Relaxed point defects in RbK3Se4Cu4 (P-3m1)

Each is one defect in a periodic cell, named by the atoms that it adds and removes. Nearby atoms may have rearranged, and its site needn't be the most stable one. Unless it was free, the lattice is the bulk crystal's, which may come from another functional.

K in place of one Se atom (Cu28K22Rb7Se27, charge +1), relaxed in r2SCAN:
84
Lattice="8.3263 7.2108 0 10.4078 -3.6054 0 4.1631 0 -19.6449" pbc="T T T"
Cu 12.191 -2.686 -17.093
Se 10.414 -1.241 -17.057
Cu 6.331 0.999 -17.101
Cu 18.822 1.022 -17.08
Cu 10.353 1.114 -17.068
Cu 14.604 2.232 -17.113
Se 8.309 2.287 -17.061
Se 16.842 2.342 -17.064
Se 12.363 2.385 -17.066
Cu 16.715 4.71 -17.07
Cu 12.545 4.78 -17.052
Se 10.424 5.863 -17.054
Se 14.638 5.859 -17.062
K 14.42 -0.613 -16.876
K 4.178 -0.132 -14.584
K 8.296 -0.04 -14.58
K 16.844 0.015 -14.509
K 12.283 0.054 -14.467
K 10.412 3.581 -14.547
K 18.737 3.578 -14.543
K 14.585 3.684 -14.443
Cu 14.577 -1.217 -12.29
Se 14.567 1.198 -12.278
Se 12.496 -2.396 -12.234
Cu 6.243 -1.213 -12.151
Se 6.249 1.199 -12.216
Cu 8.321 2.385 -12.158
Cu 12.478 2.385 -12.172
Cu 16.651 2.374 -12.175
Se 8.345 4.811 -12.152
Se 12.488 4.806 -12.161
Se 16.657 4.801 -12.163
Cu 10.411 6.003 -12.178
Cu 10.399 -1.227 -12.149
Se 10.391 1.203 -12.141
K 4.163 0.017 -9.793
K 8.318 0.005 -9.772
K 12.51 -0.009 -9.794
K 6.229 3.598 -9.795
K 10.411 3.612 -9.767
K 14.571 3.6 -9.778
K 18.742 3.611 -9.776
Cu 12.498 -2.387 -7.42
Se 6.242 -1.198 -7.423
Se 10.413 -1.197 -7.425
Se 14.571 -1.201 -7.425
Cu 6.252 1.223 -7.417
Cu 10.414 1.227 -7.428
Cu 14.585 1.214 -7.425
Se 8.328 2.403 -7.422
Se 12.496 2.403 -7.424
Se 16.656 2.412 -7.43
Cu 8.332 4.821 -7.425
Cu 12.49 4.828 -7.417
Cu 16.659 4.839 -7.422
Se 10.406 6.011 -7.42
K 4.164 0.003 -5.063
K 6.244 3.612 -5.066
K 10.41 3.602 -5.063
K 14.581 3.609 -5.061
K 18.728 3.618 -5.054
K 8.334 -0.005 -5.049
K 12.481 -0.002 -5.049
Cu 6.236 -1.213 -2.674
Se 6.24 1.205 -2.675
Se 14.58 1.2 -2.677
Cu 4.159 2.376 -2.672
Cu 8.32 2.386 -2.685
Cu 12.486 2.383 -2.674
Cu 16.661 2.383 -2.678
Se 8.332 4.806 -2.692
Se 12.503 4.805 -2.686
Cu 10.416 5.998 -2.685
Se 8.327 -2.404 -2.635
Cu 10.41 -1.229 -2.616
Se 2.083 1.199 -2.645
Se 10.409 1.197 -2.621
Rb 8.219 0.038 -0.162
Rb 10.416 3.682 -0.234
Rb 4.136 -0.035 -0.087
Rb 12.595 0.008 -0.135
Rb 6.244 3.588 -0.117
Rb 14.578 3.584 -0.129
Rb 8.327 7.113 -0.084

K in place of one Se atom (Cu28K22Rb7Se27, charge +3), relaxed in r2SCAN:
84
Lattice="8.3263 7.2108 0 10.4078 -3.6054 0 4.1631 0 -19.6449" pbc="T T T"
Cu 11.818 -2.795 -17.071
Se 10.36 -1.104 -17.062
Cu 6.839 0.827 -17.083
Cu 10.297 1.261 -17.063
Cu 18.8 1.273 -17.059
Cu 14.549 1.973 -17.074
Se 12.353 2.399 -17.066
Se 16.748 2.403 -17.063
Se 8.316 2.508 -17.066
Cu 12.549 4.765 -17.057
Cu 16.737 4.777 -17.06
Se 10.487 5.916 -17.063
Se 14.599 5.871 -17.064
K 14.512 -1.161 -16.965
K 10.408 3.607 -14.462
K 4.175 -0.183 -14.449
K 8.374 -0.04 -14.424
K 12.319 0.105 -14.44
K 16.819 0.084 -14.447
K 18.675 3.585 -14.404
K 14.592 3.671 -14.41
Se 12.497 -2.391 -12.271
Cu 14.575 -1.215 -12.306
Se 6.244 1.199 -12.267
Se 14.565 1.198 -12.275
Cu 6.253 -1.223 -12.132
Cu 10.405 -1.214 -12.135
Se 10.395 1.215 -12.123
Cu 8.314 2.392 -12.144
Cu 12.483 2.388 -12.147
Cu 16.639 2.382 -12.136
Se 8.337 4.813 -12.126
Se 12.491 4.803 -12.135
Se 16.659 4.803 -12.119
Cu 10.403 6.001 -12.148
K 4.165 0.022 -9.785
K 8.315 0.01 -9.756
K 12.512 -0.011 -9.783
K 6.224 3.589 -9.783
K 14.566 3.592 -9.753
K 18.748 3.613 -9.757
K 10.411 3.61 -9.749
Cu 12.494 -2.395 -7.419
Se 6.244 -1.193 -7.422
Se 10.413 -1.192 -7.425
Se 14.567 -1.198 -7.426
Cu 6.246 1.218 -7.414
Cu 10.411 1.223 -7.428
Cu 14.582 1.207 -7.42
Se 8.326 2.406 -7.423
Se 12.497 2.406 -7.419
Se 16.656 2.412 -7.428
Cu 8.328 4.815 -7.426
Cu 12.486 4.823 -7.421
Cu 16.658 4.827 -7.423
Se 10.405 6.013 -7.42
K 4.158 0.003 -5.083
K 8.342 -0.008 -5.063
K 12.473 -0.009 -5.064
K 6.249 3.61 -5.085
K 10.402 3.598 -5.082
K 14.583 3.611 -5.082
K 18.728 3.621 -5.062
Cu 6.244 -1.215 -2.716
Se 6.246 1.207 -2.711
Se 14.578 1.198 -2.71
Cu 4.165 2.378 -2.704
Cu 8.325 2.387 -2.692
Cu 12.483 2.381 -2.713
Cu 16.658 2.375 -2.688
Se 8.338 4.803 -2.698
Se 12.498 4.804 -2.727
Cu 10.421 6.001 -2.704
Se 8.33 -2.407 -2.609
Cu 10.408 -1.228 -2.597
Se 2.082 1.207 -2.615
Se 10.409 1.194 -2.612
Rb 14.516 3.59 -0.252
Rb 4.202 -0.039 -0.236
Rb 8.2 0.076 -0.219
Rb 12.608 0.066 -0.213
Rb 6.238 3.608 -0.196
Rb 10.429 3.662 -0.245
Rb 8.334 7.08 -0.203

K in place of one Se atom (Cu28K22Rb7Se27, charge -1), loosely relaxed in r2SCAN:
84
Lattice="8.3263 7.2108 0 10.4078 -3.6054 0 4.1631 0 -19.6449" pbc="T T T"
Rb 4.196 0.013 -19.617
Rb 8.355 0.031 -19.634
Rb 12.516 0.025 -19.619
Rb 16.692 0.006 -19.64
Rb 10.415 3.602 -19.632
Rb 14.591 3.61 -19.613
Rb 18.76 3.615 -19.613
Cu 12.508 -2.381 -17.059
Cu 6.264 1.231 -17.057
Cu 10.442 1.22 -17.063
Cu 14.596 1.219 -17.052
Cu 18.754 1.228 -17.061
Se 8.351 2.41 -17.055
Se 16.669 2.405 -17.052
Se 20.835 2.41 -17.053
Cu 12.508 4.838 -17.06
Cu 16.681 4.821 -17.054
Se 14.595 6.018 -17.054
Se 10.424 -1.195 -17.048
Se 14.587 -1.198 -17.049
Se 12.512 2.411 -17.047
K 4.191 0.017 -14.673
K 8.343 0.017 -14.689
K 12.521 0 -14.675
K 16.666 -0.012 -14.682
K 10.425 3.604 -14.695
K 14.592 3.611 -14.697
K 18.766 3.616 -14.69
Cu 16.66 2.378 -12.353
Se 16.678 4.82 -12.353
Se 12.534 -2.384 -12.26
Cu 6.281 -1.222 -12.31
Cu 10.436 -1.192 -12.303
Se 6.267 1.202 -12.293
Se 10.417 1.224 -12.315
Se 14.592 1.215 -12.313
Cu 8.327 2.391 -12.292
Cu 12.511 2.392 -12.329
Se 8.352 4.798 -12.344
Se 12.522 4.802 -12.322
Cu 10.437 5.995 -12.321
Cu 14.6 -1.194 -12.235
K 18.708 3.586 -10.177
K 4.305 -0.134 -9.931
K 12.432 0.19 -9.925
K 8.357 0.057 -9.807
K 6.272 3.606 -9.796
K 14.643 3.556 -9.839
K 10.433 3.664 -9.844
Cu 14.606 1.176 -7.525
Se 16.736 2.425 -7.458
Se 10.534 6.017 -7.451
Cu 8.452 -2.373 -7.429
K 13.549 -1.78 -7.393
Se 6.378 -1.185 -7.428
Se 10.483 -0.995 -7.423
Cu 10.409 1.428 -7.422
Se 8.334 2.499 -7.432
Se 12.524 2.467 -7.404
Cu 18.989 3.797 -7.413
Cu 12.689 4.804 -7.414
Cu 8.415 4.881 -7.435
Cu 6.28 1.235 -7.338
K 6.259 3.636 -5.061
K 8.353 0.058 -5.011
K 14.657 3.575 -5.017
K 10.427 3.684 -4.996
K 4.308 -0.162 -4.896
K 12.451 0.197 -4.912
K 18.713 3.605 -4.655
Cu 4.221 2.408 -2.652
Se 2.136 1.239 -2.589
Se 8.357 -2.372 -2.495
Cu 6.279 -1.207 -2.517
Cu 10.447 -1.173 -2.512
Se 6.292 1.21 -2.546
Se 10.425 1.246 -2.537
Se 14.596 1.219 -2.543
Cu 8.337 2.42 -2.548
Cu 12.517 2.417 -2.533
Cu 16.655 2.402 -2.511
Se 8.347 4.824 -2.504
Se 12.525 4.814 -2.509
Cu 10.442 6.012 -2.515

K in place of one Se atom (Cu28K22Rb7Se27, charge +2, atomic moments summing to 0.5 μB), loosely relaxed in r2SCAN:
84
Lattice="8.3263 7.2108 0 10.4078 -3.6054 0 4.1631 0 -19.6449" pbc="T T T"
Cu 11.876 -2.828 -17.076
Se 10.41 -1.145 -17.057
Cu 6.486 1.005 -17.106
Cu 18.848 1.139 -17.065
Cu 10.362 1.219 -17.073
Cu 14.636 2.098 -17.101
Se 8.355 2.388 -17.052
Se 12.414 2.377 -17.07
Se 16.845 2.392 -17.063
Cu 12.623 4.758 -17.07
Cu 16.748 4.769 -17.053
Se 10.514 5.861 -17.059
Se 14.664 5.894 -17.055
K 14.2 -0.859 -16.872
K 4.206 -0.164 -14.519
K 8.322 -0.015 -14.515
K 16.827 0.045 -14.498
K 10.413 3.598 -14.496
K 12.277 0.119 -14.407
K 18.681 3.574 -14.444
K 14.592 3.689 -14.431
Se 12.497 -2.396 -12.285
Cu 14.577 -1.216 -12.3
Se 14.567 1.198 -12.294
Se 6.242 1.201 -12.243
Cu 12.48 2.391 -12.151
Cu 16.635 2.389 -12.151
Se 8.329 4.812 -12.15
Se 12.49 4.806 -12.154
Cu 10.403 5.998 -12.167
Cu 6.255 -1.222 -12.138
Cu 10.397 -1.215 -12.146
Se 10.388 1.212 -12.133
Cu 8.312 2.392 -12.149
Se 16.658 4.809 -12.145
K 4.157 0.015 -9.778
K 8.315 0.005 -9.751
K 12.509 -0.015 -9.777
K 6.224 3.59 -9.775
K 14.564 3.592 -9.75
K 18.746 3.606 -9.755
K 10.408 3.611 -9.747
Cu 12.495 -2.391 -7.417
Se 6.239 -1.202 -7.421
Se 10.411 -1.199 -7.429
Se 14.569 -1.206 -7.423
Cu 6.249 1.216 -7.412
Cu 10.412 1.222 -7.432
Cu 14.583 1.207 -7.421
Se 8.324 2.399 -7.423
Se 12.494 2.398 -7.422
Se 16.654 2.407 -7.432
Cu 8.329 4.815 -7.426
Cu 12.487 4.821 -7.418
Cu 16.655 4.839 -7.422
Se 10.404 6.008 -7.419
K 4.16 -0.005 -5.08
K 8.341 -0.011 -5.062
K 12.475 -0.01 -5.067
K 6.25 3.605 -5.083
K 10.405 3.595 -5.08
K 14.584 3.605 -5.079
K 18.726 3.613 -5.068
Cu 6.244 -1.218 -2.695
Se 6.247 1.201 -2.681
Se 14.582 1.19 -2.684
Cu 4.167 2.375 -2.688
Cu 8.326 2.385 -2.682
Cu 12.491 2.369 -2.698
Cu 16.659 2.371 -2.678
Se 8.338 4.803 -2.683
Se 12.502 4.8 -2.698
Cu 10.426 5.999 -2.698
Se 8.336 -2.409 -2.608
Cu 10.417 -1.224 -2.618
Se 2.089 1.2 -2.629
Se 10.414 1.195 -2.602
Rb 10.436 3.68 -0.252
Rb 4.161 -0.021 -0.159
Rb 12.601 0.016 -0.165
Rb 8.219 0.053 -0.244
Rb 6.244 3.6 -0.17
Rb 14.537 3.571 -0.23
Rb 8.353 7.106 -0.154

Cu in place of one Se atom (Cu29K21Rb7Se27, charge -1), relaxed in r2SCAN:
84
Lattice="8.3263 7.2108 0 10.4078 -3.6054 0 4.1631 0 -19.6449" pbc="T T T"
Rb 8.321 0.001 -19.604
Rb 12.537 0.012 -19.573
Rb 16.603 -0.012 -19.563
Rb 10.388 3.612 -19.614
Rb 14.574 3.553 -19.594
Rb 18.752 3.627 -19.621
Rb 12.502 7.185 -19.601
Cu 12.545 -2.423 -17.069
Se 10.495 -1.153 -17.054
Cu 14.585 -1.099 -17.066
Cu 6.159 1.157 -17.061
Cu 14.551 1.218 -17.066
Cu 18.729 1.211 -17.051
Cu 10.388 1.26 -17.052
Se 8.246 2.394 -17.053
Se 20.796 2.397 -17.05
Se 12.434 2.499 -17.051
Cu 16.74 4.825 -17.05
Cu 12.505 4.873 -17.055
Se 16.691 2.455 -17.049
Se 14.636 5.966 -17.045
K 4.177 -0.013 -14.689
K 8.322 0.003 -14.682
K 12.537 0.025 -14.716
K 16.601 -0.005 -14.723
K 10.392 3.615 -14.668
K 14.576 3.56 -14.692
K 18.754 3.622 -14.67
Se 12.498 -2.398 -12.221
Cu 6.242 -1.234 -12.239
Cu 10.414 -1.217 -12.234
Cu 14.569 -1.212 -12.236
Se 6.243 1.195 -12.221
Se 10.401 1.205 -12.227
Se 14.571 1.205 -12.203
Cu 8.307 2.397 -12.24
Cu 12.485 2.376 -12.223
Cu 16.647 2.382 -12.234
Se 8.326 4.811 -12.225
Se 12.488 4.802 -12.215
Se 16.66 4.805 -12.221
Cu 10.402 5.998 -12.232
K 4.167 -0.002 -9.837
K 8.326 -0.003 -9.837
K 12.488 -0.002 -9.832
K 16.652 -0.001 -9.833
K 10.409 3.604 -9.837
K 14.574 3.607 -9.83
K 18.732 3.609 -9.832
Cu 12.498 -2.392 -7.412
Se 6.242 -1.201 -7.41
Se 10.411 -1.201 -7.411
Se 14.57 -1.207 -7.412
Cu 6.251 1.22 -7.41
Cu 10.411 1.226 -7.412
Cu 14.585 1.21 -7.409
Se 8.327 2.4 -7.413
Se 12.494 2.401 -7.413
Se 16.654 2.408 -7.409
Cu 8.331 4.818 -7.412
Cu 12.489 4.826 -7.414
Cu 16.659 4.834 -7.405
Se 10.404 6.005 -7.416
K 4.163 -0.001 -4.987
K 8.322 0.001 -4.987
K 12.492 0.001 -4.99
K 6.241 3.607 -4.985
K 10.409 3.609 -4.99
K 14.57 3.604 -4.984
K 18.736 3.602 -4.989
Se 8.324 -2.403 -2.609
Cu 6.237 -1.207 -2.587
Cu 10.407 -1.229 -2.593
Se 2.083 1.203 -2.61
Se 6.247 1.206 -2.596
Se 10.405 1.197 -2.62
Se 14.566 1.2 -2.596
Cu 4.156 2.382 -2.591
Cu 8.32 2.387 -2.592
Cu 12.477 2.382 -2.597
Cu 16.652 2.381 -2.586
Se 8.329 4.803 -2.61
Se 12.488 4.806 -2.604
Cu 10.401 5.994 -2.586
